Relaxed structures from a DFT study of an adlayer of atomic B on Rh(211)

They can include metastable forms and reference structures, such as a clean host or a free molecule. Learned potentials proposed many of the starting structures, and made any amorphous part.

A slab (BRh72), relaxed in rev-vdW-DF2 with the first 36 atoms held:
73
Lattice="10.4379 0 0 -2.0876 10.227 0 0 0 25" pbc="T T F"
Rh 9.394 0.852 6
Rh 7.307 2.557 6
Rh 5.219 4.261 6
Rh 3.131 5.966 6
Rh 1.044 7.67 6
Rh -1.044 9.375 6
Rh 3.479 0 6.778
Rh 1.392 1.704 6.778
Rh -0.696 3.409 6.778
Rh 7.654 5.114 6.778
Rh 5.567 6.818 6.778
Rh 3.479 8.523 6.778
Rh 5.915 0.852 7.556
Rh 3.827 2.557 7.556
Rh 1.74 4.261 7.556
Rh -0.348 5.966 7.556
Rh 8.002 7.67 7.556
Rh 5.915 9.375 7.556
Rh 0 0 8.334
Rh 8.35 1.704 8.334
Rh 6.263 3.409 8.334
Rh 4.175 5.114 8.334
Rh 2.088 6.818 8.334
Rh 0 8.523 8.334
Rh 2.436 0.852 9.112
Rh 0.348 2.557 9.112
Rh 8.698 4.261 9.112
Rh 6.611 5.966 9.112
Rh 4.523 7.67 9.112
Rh 2.436 9.375 9.112
Rh 6.959 0 9.89
Rh 4.871 1.704 9.89
Rh 2.783 3.409 9.89
Rh 0.696 5.114 9.89
Rh -1.392 6.818 9.89
Rh 6.959 8.523 9.89
Rh 3.119 5.946 10.639
Rh 1.033 7.657 10.643
Rh -1.06 9.359 10.639
Rh 9.38 0.839 10.654
Rh 7.293 2.54 10.656
Rh 5.209 4.245 10.654
Rh 1.373 1.679 11.389
Rh 9.721 3.387 11.403
Rh 7.637 5.088 11.403
Rh 5.545 6.795 11.389
Rh 3.455 8.498 11.398
Rh 1.372 10.199 11.398
Rh 5.91 0.847 12.175
Rh 3.827 2.554 12.174
Rh 1.735 4.255 12.183
Rh -0.358 5.954 12.186
Rh 7.997 7.665 12.183
Rh 5.912 9.374 12.174
Rh 8.346 1.704 13.038
Rh 6.263 3.405 13.038
Rh 4.168 5.105 13.031
Rh 2.16 6.818 13.048
Rh -0.014 8.594 13.049
Rh 8.343 10.219 13.031
Rh 2.435 0.87 13.703
Rh 0.327 2.511 13.675
Rh 8.678 4.237 13.709
Rh 6.57 5.936 13.675
Rh 4.54 7.673 13.704
Rh 2.455 9.399 13.713
B 0.497 7 14.202
Rh 4.843 1.683 14.417
Rh 2.744 3.364 14.418
Rh 6.922 8.475 14.418
Rh 4.855 10.196 14.417
Rh 0.686 4.995 14.511
Rh 8.932 6.784 14.51

A slab (BRh72), relaxed in rev-vdW-DF2 with the first 36 atoms held:
73
Lattice="10.4379 0 0 -2.0876 10.227 0 0 0 25" pbc="T T F"
Rh 9.394 0.852 6
Rh 7.307 2.557 6
Rh 5.219 4.261 6
Rh 3.131 5.966 6
Rh 1.044 7.67 6
Rh -1.044 9.375 6
Rh 3.479 0 6.778
Rh 1.392 1.704 6.778
Rh -0.696 3.409 6.778
Rh 7.654 5.114 6.778
Rh 5.567 6.818 6.778
Rh 3.479 8.523 6.778
Rh 5.915 0.852 7.556
Rh 3.827 2.557 7.556
Rh 1.74 4.261 7.556
Rh -0.348 5.966 7.556
Rh 8.002 7.67 7.556
Rh 5.915 9.375 7.556
Rh 0 0 8.334
Rh 8.35 1.704 8.334
Rh 6.263 3.409 8.334
Rh 4.175 5.114 8.334
Rh 2.088 6.818 8.334
Rh 0 8.523 8.334
Rh 2.436 0.852 9.112
Rh 0.348 2.557 9.112
Rh 8.698 4.261 9.112
Rh 6.611 5.966 9.112
Rh 4.523 7.67 9.112
Rh 2.436 9.375 9.112
Rh 6.959 0 9.89
Rh 4.871 1.704 9.89
Rh 2.783 3.409 9.89
Rh 0.696 5.114 9.89
Rh -1.392 6.818 9.89
Rh 6.959 8.523 9.89
Rh 3.122 5.954 10.649
Rh 9.385 0.84 10.66
Rh 7.295 2.541 10.655
Rh 5.207 4.247 10.652
Rh 1.033 7.656 10.652
Rh -1.057 9.36 10.654
Rh 1.379 1.685 11.404
Rh 9.726 3.392 11.405
Rh 7.637 5.083 11.399
Rh 5.552 6.797 11.39
Rh 3.462 8.504 11.39
Rh 1.365 10.204 11.399
Rh 5.912 0.846 12.174
Rh 3.815 2.554 12.182
Rh 1.738 4.26 12.216
Rh -0.348 5.953 12.182
Rh 7.996 7.666 12.174
Rh 5.91 9.369 12.174
Rh 8.327 1.702 13.046
Rh 6.252 3.404 13.033
Rh 4.177 5.129 13.01
Rh 2.103 6.823 13.01
Rh -0.003 8.511 13.033
Rh 8.353 10.203 13.046
Rh 2.443 0.82 13.694
Rh 0.276 2.469 13.707
Rh 8.666 4.262 13.694
Rh 6.591 5.958 13.69
Rh 4.517 7.663 13.696
Rh 2.433 9.354 13.69
Rh 4.857 1.626 14.424
Rh 8.972 6.789 14.424
Rh 6.918 8.476 14.416
Rh 4.834 10.178 14.416
Rh 2.937 3.395 14.506
Rh 0.652 5.264 14.506
B 1.101 3.481 15.178

A slab (B4Rh72), relaxed in rev-vdW-DF2 with the first 36 atoms held:
76
Lattice="10.4379 0 0 -2.0876 10.227 0 0 0 25" pbc="T T F"
Rh 9.394 0.852 6
Rh 7.307 2.557 6
Rh 5.219 4.261 6
Rh 3.131 5.966 6
Rh 1.044 7.67 6
Rh -1.044 9.375 6
Rh 3.479 0 6.778
Rh 1.392 1.704 6.778
Rh -0.696 3.409 6.778
Rh 7.654 5.114 6.778
Rh 5.567 6.818 6.778
Rh 3.479 8.523 6.778
Rh 5.915 0.852 7.556
Rh 3.827 2.557 7.556
Rh 1.74 4.261 7.556
Rh -0.348 5.966 7.556
Rh 8.002 7.67 7.556
Rh 5.915 9.375 7.556
Rh 0 0 8.334
Rh 8.35 1.704 8.334
Rh 6.263 3.409 8.334
Rh 4.175 5.114 8.334
Rh 2.088 6.818 8.334
Rh 0 8.523 8.334
Rh 2.436 0.852 9.112
Rh 0.348 2.557 9.112
Rh 8.698 4.261 9.112
Rh 6.611 5.966 9.112
Rh 4.523 7.67 9.112
Rh 2.436 9.375 9.112
Rh 6.959 0 9.89
Rh 4.871 1.704 9.89
Rh 2.783 3.409 9.89
Rh 0.696 5.114 9.89
Rh -1.392 6.818 9.89
Rh 6.959 8.523 9.89
Rh 9.379 0.832 10.627
Rh 7.286 2.532 10.616
Rh 5.202 4.242 10.627
Rh 3.116 5.946 10.627
Rh 1.023 7.645 10.616
Rh -1.06 9.356 10.627
Rh 1.371 1.679 11.419
Rh 9.729 3.383 11.398
Rh 7.632 5.095 11.398
Rh 5.546 6.793 11.419
Rh 3.466 8.497 11.398
Rh 1.369 10.209 11.398
Rh 5.908 0.844 12.186
Rh 3.821 2.543 12.193
Rh 1.727 4.252 12.194
Rh -0.355 5.957 12.186
Rh 7.996 7.656 12.193
Rh 5.902 9.366 12.193
Rh 8.336 1.764 13.032
Rh 6.324 3.407 13.032
Rh 2.073 6.878 13.032
Rh 0.061 8.521 13.033
Rh 0.045 0.055 13.058
Rh 4.22 5.168 13.057
Rh 2.458 0.855 13.728
Rh 0.346 2.579 13.728
Rh 8.678 4.236 13.672
Rh 6.633 5.968 13.728
Rh 4.521 7.693 13.727
Rh 2.415 9.35 13.672
B 8.83 0.253 14.269
B 4.744 3.588 14.268
B 2.567 5.365 14.267
B -1.518 8.703 14.27
Rh 4.87 1.594 14.529
Rh 0.588 5.091 14.529
Rh 9.045 6.708 14.529
Rh 4.764 10.204 14.529
Rh 2.751 3.369 14.624
Rh 6.926 8.483 14.623

A slab (B4Rh72), relaxed in rev-vdW-DF2 with the first 36 atoms held:
76
Lattice="10.4379 0 0 -2.0876 10.227 0 0 0 25" pbc="T T F"
Rh 9.394 0.852 6
Rh 7.307 2.557 6
Rh 5.219 4.261 6
Rh 3.131 5.966 6
Rh 1.044 7.67 6
Rh -1.044 9.375 6
Rh 3.479 0 6.778
Rh 1.392 1.704 6.778
Rh -0.696 3.409 6.778
Rh 7.654 5.114 6.778
Rh 5.567 6.818 6.778
Rh 3.479 8.523 6.778
Rh 5.915 0.852 7.556
Rh 3.827 2.557 7.556
Rh 1.74 4.261 7.556
Rh -0.348 5.966 7.556
Rh 8.002 7.67 7.556
Rh 5.915 9.375 7.556
Rh 0 0 8.334
Rh 8.35 1.704 8.334
Rh 6.263 3.409 8.334
Rh 4.175 5.114 8.334
Rh 2.088 6.818 8.334
Rh 0 8.523 8.334
Rh 2.436 0.852 9.112
Rh 0.348 2.557 9.112
Rh 8.698 4.261 9.112
Rh 6.611 5.966 9.112
Rh 4.523 7.67 9.112
Rh 2.436 9.375 9.112
Rh 6.959 0 9.89
Rh 4.871 1.704 9.89
Rh 2.783 3.409 9.89
Rh 0.696 5.114 9.89
Rh -1.392 6.818 9.89
Rh 6.959 8.523 9.89
Rh 9.372 0.828 10.622
Rh 7.29 2.539 10.629
Rh 5.203 4.242 10.618
Rh 3.118 5.945 10.629
Rh 1.024 7.643 10.622
Rh -1.056 9.36 10.632
Rh 1.368 1.678 11.419
Rh 9.72 3.388 11.4
Rh 7.635 5.096 11.393
Rh 5.554 6.796 11.393
Rh 3.463 8.497 11.4
Rh 1.371 10.199 11.419
Rh 5.907 0.829 12.201
Rh 3.795 2.517 12.188
Rh 1.718 4.249 12.201
Rh -0.359 5.964 12.192
Rh 8 7.668 12.177
Rh 5.915 9.364 12.192
Rh -0.011 0.054 13.042
Rh 8.417 1.697 13.039
Rh 6.304 3.458 13.045
Rh 4.216 5.163 13.045
Rh 2.067 6.882 13.039
Rh 0.055 8.522 13.042
Rh 2.406 0.816 13.723
Rh 0.333 2.555 13.72
Rh 8.69 4.253 13.68
Rh 6.647 6.01 13.728
Rh 4.516 7.661 13.68
Rh 2.437 9.36 13.72
B 4.512 3.395 14.051
B 6.752 1.812 14.181
B 2.512 5.273 14.18
B -1.486 8.833 14.342
Rh 9.033 6.778 14.498
Rh 6.922 8.502 14.498
Rh 0.548 5.103 14.557
Rh 4.891 10.08 14.557
Rh 4.816 1.541 14.738
Rh 2.635 3.322 14.738

A slab (B4Rh72), relaxed in rev-vdW-DF2 with the first 36 atoms held:
76
Lattice="10.4379 0 0 -2.0876 10.227 0 0 0 25" pbc="T T F"
Rh 9.394 0.852 6
Rh 7.307 2.557 6
Rh 5.219 4.261 6
Rh 3.131 5.966 6
Rh 1.044 7.67 6
Rh -1.044 9.375 6
Rh 3.479 0 6.778
Rh 1.392 1.704 6.778
Rh -0.696 3.409 6.778
Rh 7.654 5.114 6.778
Rh 5.567 6.818 6.778
Rh 3.479 8.523 6.778
Rh 5.915 0.852 7.556
Rh 3.827 2.557 7.556
Rh 1.74 4.261 7.556
Rh -0.348 5.966 7.556
Rh 8.002 7.67 7.556
Rh 5.915 9.375 7.556
Rh 0 0 8.334
Rh 8.35 1.704 8.334
Rh 6.263 3.409 8.334
Rh 4.175 5.114 8.334
Rh 2.088 6.818 8.334
Rh 0 8.523 8.334
Rh 2.436 0.852 9.112
Rh 0.348 2.557 9.112
Rh 8.698 4.261 9.112
Rh 6.611 5.966 9.112
Rh 4.523 7.67 9.112
Rh 2.436 9.375 9.112
Rh 6.959 0 9.89
Rh 4.871 1.704 9.89
Rh 2.783 3.409 9.89
Rh 0.696 5.114 9.89
Rh -1.392 6.818 9.89
Rh 6.959 8.523 9.89
Rh 9.375 0.84 10.646
Rh 7.285 2.542 10.629
Rh 5.201 4.248 10.64
Rh 3.124 5.952 10.62
Rh 1.031 7.653 10.643
Rh -1.063 9.354 10.638
Rh 1.347 1.674 11.406
Rh 9.717 3.383 11.433
Rh 7.632 5.096 11.41
Rh 5.546 6.795 11.404
Rh 3.458 8.496 11.398
Rh 1.376 10.198 11.409
Rh 5.904 0.843 12.204
Rh 3.812 2.538 12.192
Rh 1.703 4.257 12.188
Rh -0.375 5.956 12.193
Rh 7.995 7.678 12.2
Rh 5.908 9.368 12.174
Rh 8.308 1.741 12.992
Rh 6.302 3.413 13.033
Rh 4.149 5.19 13.049
Rh 0.03 0.05 13.071
Rh 2.139 6.812 13.05
Rh -0.019 8.577 13.054
B 1.084 2.478 13.297
Rh 8.673 4.266 13.749
Rh 6.597 5.949 13.692
Rh 4.546 7.707 13.731
Rh 2.436 9.348 13.691
Rh 2.459 0.804 13.767
B 4.591 3.539 14.132
B 0.507 6.985 14.253
Rh 6.969 0 14.477
B 9.047 0.449 14.529
Rh 0.605 4.956 14.479
Rh 8.931 6.822 14.524
Rh 6.945 8.537 14.474
Rh 4.871 1.582 14.556
Rh 2.578 3.328 14.553
Rh -0.25 2.288 14.722

A slab (B4Rh72), relaxed in rev-vdW-DF2 with the first 36 atoms held:
76
Lattice="10.4379 0 0 -2.0876 10.227 0 0 0 25" pbc="T T F"
Rh 9.394 0.852 6
Rh 7.307 2.557 6
Rh 5.219 4.261 6
Rh 3.131 5.966 6
Rh 1.044 7.67 6
Rh -1.044 9.375 6
Rh 3.479 0 6.778
Rh 1.392 1.704 6.778
Rh -0.696 3.409 6.778
Rh 7.654 5.114 6.778
Rh 5.567 6.818 6.778
Rh 3.479 8.523 6.778
Rh 5.915 0.852 7.556
Rh 3.827 2.557 7.556
Rh 1.74 4.261 7.556
Rh -0.348 5.966 7.556
Rh 8.002 7.67 7.556
Rh 5.915 9.375 7.556
Rh 0 0 8.334
Rh 8.35 1.704 8.334
Rh 6.263 3.409 8.334
Rh 4.175 5.114 8.334
Rh 2.088 6.818 8.334
Rh 0 8.523 8.334
Rh 2.436 0.852 9.112
Rh 0.348 2.557 9.112
Rh 8.698 4.261 9.112
Rh 6.611 5.966 9.112
Rh 4.523 7.67 9.112
Rh 2.436 9.375 9.112
Rh 6.959 0 9.89
Rh 4.871 1.704 9.89
Rh 2.783 3.409 9.89
Rh 0.696 5.114 9.89
Rh -1.392 6.818 9.89
Rh 6.959 8.523 9.89
Rh 9.383 0.838 10.62
Rh 7.294 2.543 10.62
Rh 5.205 4.235 10.648
Rh 3.118 5.945 10.636
Rh 1.026 7.653 10.636
Rh -1.067 9.356 10.648
Rh 1.365 1.668 11.417
Rh 9.74 3.407 11.364
Rh 7.624 5.08 11.417
Rh 5.555 6.794 11.42
Rh 3.452 8.49 11.406
Rh 1.37 10.21 11.42
Rh 5.889 0.806 12.183
Rh 3.809 2.546 12.203
Rh 1.736 4.26 12.183
Rh -0.348 5.962 12.183
Rh 7.996 7.651 12.203
Rh 5.874 9.34 12.183
Rh 8.376 1.737 13.001
Rh 4.166 5.174 13.049
Rh 2.074 6.802 13.027
Rh 0.061 8.526 13.05
Rh 10.411 0.048 13.105
Rh 6.315 3.393 13.105
Rh 2.425 0.857 13.728
Rh 0.334 2.583 13.694
Rh 8.727 4.253 13.693
Rh 6.617 5.956 13.728
Rh 4.475 7.653 13.72
Rh 2.429 9.325 13.72
B 8.266 0.031 14.113
B 6.727 1.286 14.114
B 4.678 3.646 14.282
B -1.538 8.722 14.282
Rh 0.669 5.081 14.427
Rh 2.678 3.407 14.528
Rh 9.065 6.714 14.528
Rh 4.787 1.628 14.648
Rh 6.901 8.425 14.648
Rh 4.541 9.822 15.213

A slab (B6Rh72), relaxed in rev-vdW-DF2 with the first 36 atoms held:
78
Lattice="10.4379 0 0 -2.0876 10.227 0 0 0 25" pbc="T T F"
Rh 9.394 0.852 6
Rh 7.307 2.557 6
Rh 5.219 4.261 6
Rh 3.131 5.966 6
Rh 1.044 7.67 6
Rh -1.044 9.375 6
Rh 3.479 0 6.778
Rh 1.392 1.704 6.778
Rh -0.696 3.409 6.778
Rh 7.654 5.114 6.778
Rh 5.567 6.818 6.778
Rh 3.479 8.523 6.778
Rh 5.915 0.852 7.556
Rh 3.827 2.557 7.556
Rh 1.74 4.261 7.556
Rh -0.348 5.966 7.556
Rh 8.002 7.67 7.556
Rh 5.915 9.375 7.556
Rh 0 0 8.334
Rh 8.35 1.704 8.334
Rh 6.263 3.409 8.334
Rh 4.175 5.114 8.334
Rh 2.088 6.818 8.334
Rh 0 8.523 8.334
Rh 2.436 0.852 9.112
Rh 0.348 2.557 9.112
Rh 8.698 4.261 9.112
Rh 6.611 5.966 9.112
Rh 4.523 7.67 9.112
Rh 2.436 9.375 9.112
Rh 6.959 0 9.89
Rh 4.871 1.704 9.89
Rh 2.783 3.409 9.89
Rh 0.696 5.114 9.89
Rh -1.392 6.818 9.89
Rh 6.959 8.523 9.89
Rh 9.378 0.833 10.621
Rh 7.291 2.537 10.621
Rh 5.203 4.242 10.62
Rh 3.115 5.946 10.621
Rh 1.028 7.651 10.621
Rh -1.06 9.355 10.62
Rh 1.378 1.688 11.406
Rh 9.727 3.391 11.407
Rh 7.641 5.097 11.406
Rh 5.553 6.801 11.406
Rh 3.465 8.505 11.407
Rh 1.378 10.21 11.406
Rh 5.886 0.818 12.197
Rh 3.799 2.522 12.196
Rh 1.711 4.226 12.197
Rh -0.376 5.931 12.197
Rh 7.974 7.635 12.196
Rh 5.887 9.34 12.197
Rh 0.029 0.035 13.052
Rh 8.378 1.738 13.056
Rh 6.291 3.445 13.053
Rh 4.204 5.147 13.054
Rh 2.116 6.852 13.054
Rh 0.027 8.557 13.054
Rh 2.426 0.84 13.72
Rh 0.338 2.544 13.721
Rh 8.688 4.249 13.721
Rh 6.601 5.954 13.721
Rh 4.514 7.657 13.721
Rh 2.425 9.363 13.721
B 6.58 1.674 14.071
B 4.493 3.371 14.068
B 2.409 5.078 14.07
B 0.319 6.785 14.07
B 8.665 8.486 14.068
B 6.587 10.188 14.07
Rh 4.725 1.525 14.847
Rh 2.637 3.23 14.846
Rh 0.55 4.936 14.842
Rh 8.9 6.639 14.845
Rh 4.726 10.05 14.839
Rh 6.811 8.342 14.85

A slab (B6Rh72), relaxed in rev-vdW-DF2 with the first 36 atoms held:
78
Lattice="10.4379 0 0 -2.0876 10.227 0 0 0 25" pbc="T T F"
Rh 9.394 0.852 6
Rh 7.307 2.557 6
Rh 5.219 4.261 6
Rh 3.131 5.966 6
Rh 1.044 7.67 6
Rh -1.044 9.375 6
Rh 3.479 0 6.778
Rh 1.392 1.704 6.778
Rh -0.696 3.409 6.778
Rh 7.654 5.114 6.778
Rh 5.567 6.818 6.778
Rh 3.479 8.523 6.778
Rh 5.915 0.852 7.556
Rh 3.827 2.557 7.556
Rh 1.74 4.261 7.556
Rh -0.348 5.966 7.556
Rh 8.002 7.67 7.556
Rh 5.915 9.375 7.556
Rh 0 0 8.334
Rh 8.35 1.704 8.334
Rh 6.263 3.409 8.334
Rh 4.175 5.114 8.334
Rh 2.088 6.818 8.334
Rh 0 8.523 8.334
Rh 2.436 0.852 9.112
Rh 0.348 2.557 9.112
Rh 8.698 4.261 9.112
Rh 6.611 5.966 9.112
Rh 4.523 7.67 9.112
Rh 2.436 9.375 9.112
Rh 6.959 0 9.89
Rh 4.871 1.704 9.89
Rh 2.783 3.409 9.89
Rh 0.696 5.114 9.89
Rh -1.392 6.818 9.89
Rh 6.959 8.523 9.89
Rh 9.364 0.829 10.633
Rh 7.288 2.55 10.617
Rh 5.199 4.248 10.625
Rh 3.125 5.949 10.617
Rh 1.032 7.647 10.626
Rh -1.059 9.361 10.627
Rh 1.344 1.677 11.409
Rh 9.716 3.383 11.432
Rh 7.644 5.105 11.411
Rh 5.55 6.797 11.418
Rh 3.459 8.498 11.411
Rh 1.377 10.204 11.418
Rh 5.874 0.823 12.178
Rh 3.8 2.534 12.2
Rh 1.701 4.247 12.191
Rh -0.367 5.949 12.202
Rh 7.987 7.657 12.187
Rh 5.899 9.362 12.2
Rh 8.345 1.748 13.02
Rh 6.258 3.494 13.026
Rh 0.072 8.544 13.043
Rh 0.01 0.124 13.098
Rh 4.142 5.19 13.055
Rh 2.15 6.808 13.057
B 1.023 2.471 13.3
Rh 8.667 4.262 13.741
Rh 6.605 5.976 13.723
Rh 4.524 7.678 13.725
Rh 2.452 9.365 13.732
Rh 2.458 0.803 13.762
B 6.538 1.767 14.026
B 4.49 3.491 14.098
B -1.654 8.601 14.066
B 0.55 6.927 14.28
Rh 0.603 4.92 14.479
B 9.02 0.464 14.597
Rh 2.516 3.298 14.577
Rh 6.882 8.542 14.628
Rh 9.005 6.714 14.699
Rh 4.879 10.154 14.653
Rh 4.709 1.609 14.813
Rh -0.256 2.293 14.793

A slab (B6Rh72), relaxed in rev-vdW-DF2 with the first 36 atoms held:
78
Lattice="10.4379 0 0 -2.0876 10.227 0 0 0 25" pbc="T T F"
Rh 9.394 0.852 6
Rh 7.307 2.557 6
Rh 5.219 4.261 6
Rh 3.131 5.966 6
Rh 1.044 7.67 6
Rh -1.044 9.375 6
Rh 3.479 0 6.778
Rh 1.392 1.704 6.778
Rh -0.696 3.409 6.778
Rh 7.654 5.114 6.778
Rh 5.567 6.818 6.778
Rh 3.479 8.523 6.778
Rh 5.915 0.852 7.556
Rh 3.827 2.557 7.556
Rh 1.74 4.261 7.556
Rh -0.348 5.966 7.556
Rh 8.002 7.67 7.556
Rh 5.915 9.375 7.556
Rh 0 0 8.334
Rh 8.35 1.704 8.334
Rh 6.263 3.409 8.334
Rh 4.175 5.114 8.334
Rh 2.088 6.818 8.334
Rh 0 8.523 8.334
Rh 2.436 0.852 9.112
Rh 0.348 2.557 9.112
Rh 8.698 4.261 9.112
Rh 6.611 5.966 9.112
Rh 4.523 7.67 9.112
Rh 2.436 9.375 9.112
Rh 6.959 0 9.89
Rh 4.871 1.704 9.89
Rh 2.783 3.409 9.89
Rh 0.696 5.114 9.89
Rh -1.392 6.818 9.89
Rh 6.959 8.523 9.89
Rh 9.368 0.84 10.619
Rh 7.287 2.544 10.626
Rh 5.212 4.25 10.617
Rh 3.118 5.943 10.617
Rh 1.029 7.657 10.625
Rh -1.066 9.354 10.64
Rh 1.359 1.676 11.429
Rh 9.715 3.394 11.419
Rh 7.637 5.104 11.409
Rh 5.554 6.795 11.389
Rh 3.481 8.508 11.388
Rh 1.348 10.193 11.417
Rh 5.906 0.825 12.197
Rh 3.764 2.502 12.239
Rh 1.695 4.227 12.197
Rh -0.374 5.949 12.187
Rh 7.997 7.672 12.194
Rh 5.907 9.375 12.197
Rh 10.387 0.04 12.99
Rh 8.383 1.706 13.039
Rh 2.14 6.857 13.012
Rh 6.302 3.471 13.054
Rh 4.212 5.149 13.064
Rh 0.016 8.645 13.114
B 3.226 0.707 13.363
Rh 0.294 2.523 13.727
Rh 8.695 4.251 13.722
Rh 6.644 6.014 13.733
Rh 4.556 7.653 13.685
Rh 2.5 9.292 13.764
B 0.384 6.843 14.036
B 6.664 1.75 14.114
B 4.552 3.428 14.109
B 2.401 5.13 14.084
Rh 6.945 8.566 14.48
B -1.441 9.042 14.589
Rh 4.872 10.073 14.609
Rh 1.818 0.61 14.744
Rh 4.69 1.507 14.732
Rh 2.631 3.215 14.711
Rh 8.932 6.898 14.654
Rh 0.535 4.987 14.807

A slab (B6Rh72), relaxed in rev-vdW-DF2 with the first 36 atoms held:
78
Lattice="10.4379 0 0 -2.0876 10.227 0 0 0 25" pbc="T T F"
Rh 9.394 0.852 6
Rh 7.307 2.557 6
Rh 5.219 4.261 6
Rh 3.131 5.966 6
Rh 1.044 7.67 6
Rh -1.044 9.375 6
Rh 3.479 0 6.778
Rh 1.392 1.704 6.778
Rh -0.696 3.409 6.778
Rh 7.654 5.114 6.778
Rh 5.567 6.818 6.778
Rh 3.479 8.523 6.778
Rh 5.915 0.852 7.556
Rh 3.827 2.557 7.556
Rh 1.74 4.261 7.556
Rh -0.348 5.966 7.556
Rh 8.002 7.67 7.556
Rh 5.915 9.375 7.556
Rh 0 0 8.334
Rh 8.35 1.704 8.334
Rh 6.263 3.409 8.334
Rh 4.175 5.114 8.334
Rh 2.088 6.818 8.334
Rh 0 8.523 8.334
Rh 2.436 0.852 9.112
Rh 0.348 2.557 9.112
Rh 8.698 4.261 9.112
Rh 6.611 5.966 9.112
Rh 4.523 7.67 9.112
Rh 2.436 9.375 9.112
Rh 6.959 0 9.89
Rh 4.871 1.704 9.89
Rh 2.783 3.409 9.89
Rh 0.696 5.114 9.89
Rh -1.392 6.818 9.89
Rh 6.959 8.523 9.89
Rh 9.384 0.839 10.624
Rh 7.289 2.539 10.619
Rh 5.216 4.255 10.622
Rh 3.117 5.934 10.62
Rh 1.036 7.651 10.619
Rh -1.068 9.347 10.631
Rh 1.376 1.654 11.415
Rh 9.73 3.408 11.384
Rh 7.637 5.089 11.411
Rh 5.558 6.788 11.418
Rh 3.461 8.497 11.421
Rh 1.37 10.193 11.435
Rh 5.888 0.803 12.2
Rh 3.804 2.514 12.216
Rh 1.732 4.261 12.194
Rh -0.345 5.952 12.188
Rh 7.999 7.653 12.198
Rh 5.893 9.342 12.18
Rh 8.373 1.773 13.011
Rh 2.161 6.79 13.032
Rh 0.042 8.535 13.006
Rh 0.083 0.033 13.096
Rh 6.297 3.457 13.072
Rh 4.17 5.173 13.055
B 2.2 1.638 13.361
Rh 0.271 2.579 13.713
Rh 8.713 4.313 13.73
Rh 6.628 5.99 13.727
Rh 4.511 7.654 13.72
Rh 2.414 9.313 13.75
B 8.657 0.039 14.019
B 6.633 1.67 14.095
B 4.593 3.566 14.189
B 0.66 7.059 14.338
Rh 0.694 5.031 14.522
Rh 4.693 1.565 14.642
Rh 2.641 3.299 14.594
Rh -1.348 6.838 14.586
Rh 7.024 8.428 14.648
B -1.351 8.961 14.592
Rh 2.279 0.255 14.757
Rh 4.75 10.041 14.841

A slab (B10Rh72), relaxed in rev-vdW-DF2 with the first 36 atoms held:
82
Lattice="10.4379 0 0 -2.0876 10.227 0 0 0 25" pbc="T T F"
Rh 9.394 0.852 6
Rh 7.307 2.557 6
Rh 5.219 4.261 6
Rh 3.131 5.966 6
Rh 1.044 7.67 6
Rh -1.044 9.375 6
Rh 3.479 0 6.778
Rh 1.392 1.704 6.778
Rh -0.696 3.409 6.778
Rh 7.654 5.114 6.778
Rh 5.567 6.818 6.778
Rh 3.479 8.523 6.778
Rh 5.915 0.852 7.556
Rh 3.827 2.557 7.556
Rh 1.74 4.261 7.556
Rh -0.348 5.966 7.556
Rh 8.002 7.67 7.556
Rh 5.915 9.375 7.556
Rh 0 0 8.334
Rh 8.35 1.704 8.334
Rh 6.263 3.409 8.334
Rh 4.175 5.114 8.334
Rh 2.088 6.818 8.334
Rh 0 8.523 8.334
Rh 2.436 0.852 9.112
Rh 0.348 2.557 9.112
Rh 8.698 4.261 9.112
Rh 6.611 5.966 9.112
Rh 4.523 7.67 9.112
Rh 2.436 9.375 9.112
Rh 6.959 0 9.89
Rh 4.871 1.704 9.89
Rh 2.783 3.409 9.89
Rh 0.696 5.114 9.89
Rh -1.392 6.818 9.89
Rh 6.959 8.523 9.89
Rh 9.385 0.853 10.625
Rh 7.282 2.534 10.64
Rh 5.193 4.248 10.642
Rh 3.122 5.966 10.63
Rh 1.032 7.665 10.64
Rh -1.054 9.362 10.63
Rh 1.358 1.679 11.428
Rh 7.628 5.073 11.426
Rh 5.525 6.773 11.412
Rh 3.438 8.482 11.422
Rh 1.372 10.221 11.437
Rh 9.717 3.37 11.453
Rh 5.896 0.87 12.231
Rh 3.833 2.569 12.219
Rh 1.725 4.272 12.195
Rh -0.401 5.899 12.209
Rh 7.944 7.59 12.225
Rh 5.945 9.357 12.208
Rh 0.026 0.033 13.068
Rh 8.381 1.777 13.079
Rh 6.293 3.52 13.058
Rh 4.154 5.234 13.071
Rh 2.115 6.815 13.082
Rh 0.04 8.559 13.06
B 1.222 2.552 13.328
B 4.257 9 13.303
B 5.78 7.157 13.409
B -0.672 3.492 13.529
B 7.754 5.256 13.48
Rh 2.456 0.872 13.825
Rh 2.354 9.433 13.893
B 0.362 6.751 14.05
B -1.717 8.481 14.06
B 9.034 0.382 14.525
Rh 4.886 1.851 14.614
B 6.929 2.223 14.614
Rh 2.74 3.436 14.563
B 4.823 3.958 14.558
Rh 0.524 4.785 14.587
Rh 4.144 7.465 14.602
Rh 8.839 6.54 14.702
Rh 6.815 8.447 14.71
Rh 6.998 0.129 14.773
Rh 6.176 5.629 14.801
Rh 0.023 2.025 14.871
Rh 8.284 3.803 14.919
